Relaxed structures: P-3m1 Ba3MgNb2O9(0001) on R3m MoS2(0001)

2 cells of Ba3MgNb2O9(0001) on 6 of MoS2(0001), with [2-1-10] along [10-10]; the film is strained by −4.5% and −4.5% in the plane and +2.8% along its normal. The learned potential PET-MAD placed the film on the substrate, for up to three pairs of terminations. DFT then relaxed up to 6 Å on each side of the interface, with the rest of the substrate held and the rest of the film rigid, and the same atoms of each slab alone.

The interface (18 Ba, 6 Mg, 24 Mo, 12 Nb, 54 O and 48 S atoms), relaxed in r2SCAN+rVV10:
162
Lattice="0 5.5037 0 -9.5327 0 0 0 0 60.48" pbc="T T F"
S -7.946 0.926 7.793
S -4.768 0.926 7.793
S -1.591 0.926 7.793
S -6.357 3.678 7.793
S -3.18 3.678 7.793
S -0.002 3.678 7.793
Mo -6.358 0.008 9.347
Mo -3.18 0.008 9.347
Mo -0.003 0.008 9.347
Mo -7.946 2.76 9.347
Mo -4.769 2.76 9.347
Mo -1.591 2.76 9.347
S -7.946 0.927 10.901
S -4.768 0.927 10.901
S -1.591 0.927 10.901
S -6.357 3.679 10.901
S -3.179 3.679 10.901
S -0.002 3.679 10.901
S -6.355 0 13.936
S -3.178 0 13.936
S 0 0 13.936
S -7.944 2.752 13.936
S -4.766 2.752 13.936
S -1.589 2.752 13.936
Mo -6.355 1.835 15.49
Mo -3.178 1.835 15.49
Mo 0 1.835 15.49
Mo -7.944 4.586 15.49
Mo -4.766 4.586 15.49
Mo -1.589 4.586 15.49
S -6.355 0 17.045
S -3.178 0 17.045
S 0 0 17.045
S -7.944 2.752 17.045
S -4.766 2.752 17.045
S -1.589 2.752 17.045
S -6.355 1.835 20.138
S -3.178 1.835 20.138
S 0 1.835 20.138
S -7.944 4.586 20.138
S -4.766 4.586 20.138
S -1.589 4.586 20.138
Mo -7.944 0.917 21.693
Mo -4.766 0.917 21.693
Mo -1.589 0.917 21.693
Mo -6.355 3.669 21.693
Mo -3.178 3.669 21.693
Mo 0 3.669 21.693
S -6.355 1.835 23.248
S -3.178 1.835 23.248
S 0 1.835 23.248
S -7.944 4.586 23.248
S -4.766 4.586 23.248
S -1.589 4.586 23.248
S -8.014 0.897 26.315
S -4.821 0.897 26.314
S -1.646 0.889 26.32
S -6.42 3.648 26.316
S -0.059 3.647 26.318
S -3.231 3.652 26.317
Mo -8.012 2.725 27.874
Mo -4.823 2.732 27.862
Mo -1.641 2.722 27.867
Mo -6.422 5.493 27.86
Mo -3.233 5.486 27.877
Mo -0.062 5.477 27.881
S -8.012 0.899 29.435
S -4.834 0.892 29.423
S -1.646 0.887 29.438
S -3.226 3.648 29.421
S -0.057 3.643 29.438
S -6.425 3.658 29.411
Mg -5.016 2.67 31.632
O -4.305 4.17 32.431
O -6.649 2.577 32.485
Ba -1.72 2.66 32.456
O -9.052 1.285 32.649
O -4.11 1.365 32.564
O -1.842 5.346 32.609
Ba -6.739 5.395 32.592
O -8.968 4.04 32.655
Nb -8.238 2.636 33.598
Nb -3.378 5.41 33.584
O -7.387 1.263 34.936
O -2.632 1.256 34.933
O -7.37 4.012 34.936
O -2.666 3.985 34.881
O -5.035 5.402 34.905
Ba -0.252 5.392 34.915
Ba -5.018 2.644 34.999
O -0.253 2.653 34.956
Nb -1.833 2.641 36.223
Nb -6.608 5.394 36.213
O -5.824 1.257 37.304
O -1.052 1.28 37.301
O -3.412 2.645 37.306
O -5.818 4.031 37.301
O -1.058 4.009 37.304
O -8.178 5.397 37.306
Ba -8.197 2.644 37.4
Ba -3.431 5.396 37.4
Mg -5.018 2.644 38.567
Mg -0.252 5.396 38.567
Ba -1.842 2.644 39.733
Ba -6.608 5.396 39.733
O -8.982 1.28 39.832
O -4.216 1.257 39.831
O -6.623 2.642 39.832
O -8.983 4.009 39.831
O -4.216 4.032 39.832
O -1.857 5.394 39.832
Nb -8.198 2.643 40.91
Nb -3.431 5.395 40.91
O -7.403 1.267 42.203
O -2.638 1.268 42.208
Ba -5.02 2.644 42.203
O -0.255 2.643 42.2
O -7.405 4.019 42.208
O -2.637 4.019 42.203
O -5.021 5.395 42.2
Ba -0.254 5.396 42.203
Nb -1.842 2.643 43.497
Nb -6.608 5.395 43.497
O -5.824 1.257 44.576
O -1.052 1.28 44.573
O -3.412 2.645 44.578
O -5.818 4.031 44.573
O -1.058 4.009 44.576
O -8.178 5.397 44.578
Ba -8.197 2.644 44.672
Ba -3.431 5.396 44.672
Mg -5.018 2.644 45.839
Mg -0.252 5.396 45.839
Ba -1.842 2.644 47.005
Ba -6.608 5.396 47.005
O -8.982 1.28 47.104
O -4.216 1.257 47.104
O -6.623 2.642 47.104
O -8.983 4.009 47.104
O -4.216 4.032 47.104
O -1.857 5.394 47.104
Nb -8.194 2.645 48.2
Nb -3.441 5.397 48.188
O -5.026 5.397 49.433
Ba -0.259 5.397 49.363
O -2.614 1.245 49.513
O -7.44 1.267 49.481
Ba -5.014 2.645 49.48
O -0.231 2.643 49.52
O -7.441 4.02 49.483
O -2.615 4.036 49.505
Nb -1.913 2.648 50.824
Nb -6.549 5.398 50.791
O -5.783 1.27 51.728
O -5.774 4.021 51.719
Ba -8.035 2.646 51.823
O -3.461 2.641 51.753
O -1.101 1.337 52.005
O -1.11 3.967 51.999
O -8.089 5.386 52.008
Ba -3.572 5.402 52.039
Mg -0.241 5.401 52.671

The strained slab of P-3m1 Ba3MgNb2O9(0001) alone (18 Ba, 6 Mg, 12 Nb and 54 O atoms), relaxed in r2SCAN+rVV10:
90
Lattice="0 5.5037 0 -9.5327 0 0 0 0 34.56" pbc="T T F"
Mg -5.012 2.731 6.804
O -4.255 4.308 7.28
Ba -1.695 2.675 7.445
O -6.683 2.641 7.502
O -9.042 1.298 7.72
O -4.081 1.434 7.656
O -9.002 4.051 7.741
Ba -6.778 5.421 7.654
O -1.821 5.407 7.715
Nb -3.38 5.415 8.632
Nb -8.257 2.655 8.672
O -2.696 3.952 9.886
O -5.064 5.376 9.922
O -2.663 1.228 10.029
O -7.389 1.267 9.989
O -0.272 2.65 10.017
O -7.387 4.01 10.008
Ba -0.271 5.399 9.98
Ba -5.032 2.633 10.102
Nb -1.847 2.637 11.277
Nb -6.626 5.394 11.271
O -5.838 1.26 12.361
O -1.066 1.282 12.358
O -3.426 2.648 12.363
O -5.832 4.034 12.358
O -1.072 4.012 12.361
O -8.192 5.399 12.363
Ba -8.211 2.647 12.457
Ba -3.445 5.399 12.457
Mg -5.032 2.647 13.624
Mg -0.266 5.399 13.624
Ba -1.856 2.647 14.79
Ba -6.623 5.399 14.79
O -8.997 1.282 14.889
O -4.231 1.259 14.888
O -6.638 2.645 14.889
O -8.997 4.011 14.888
O -4.23 4.034 14.889
O -1.871 5.397 14.889
Nb -8.212 2.646 15.967
Nb -3.445 5.398 15.967
O -7.418 1.27 17.26
O -2.652 1.27 17.264
Ba -5.035 2.647 17.26
O -0.269 2.645 17.257
O -7.419 4.022 17.264
O -2.651 4.021 17.26
O -5.035 5.397 17.257
Ba -0.268 5.399 17.26
Nb -1.856 2.646 18.554
Nb -6.622 5.398 18.554
O -5.838 1.26 19.633
O -1.066 1.282 19.63
O -3.426 2.648 19.635
O -5.832 4.034 19.63
O -1.072 4.012 19.633
O -8.192 5.399 19.635
Ba -8.211 2.647 19.729
Ba -3.445 5.399 19.729
Mg -5.032 2.647 20.896
Mg -0.266 5.399 20.896
Ba -1.856 2.647 22.062
Ba -6.623 5.399 22.062
O -8.997 1.282 22.161
O -4.231 1.259 22.16
O -6.638 2.645 22.161
O -8.997 4.011 22.16
O -4.23 4.034 22.161
O -1.871 5.397 22.161
Nb -3.455 5.4 23.245
Nb -8.209 2.648 23.257
Ba -0.273 5.399 24.42
O -7.455 1.27 24.538
Ba -5.028 2.648 24.537
O -7.455 4.022 24.54
O -5.04 5.399 24.49
O -2.628 1.248 24.57
O -0.245 2.645 24.577
O -2.629 4.038 24.562
Nb -6.563 5.401 25.848
Nb -1.927 2.65 25.881
O -5.797 1.272 26.785
O -3.475 2.644 26.81
O -5.788 4.024 26.776
Ba -8.049 2.649 26.88
O -1.115 1.34 27.062
O -1.124 3.969 27.056
O -8.103 5.389 27.065
Ba -3.586 5.404 27.096
Mg -0.255 5.403 27.728
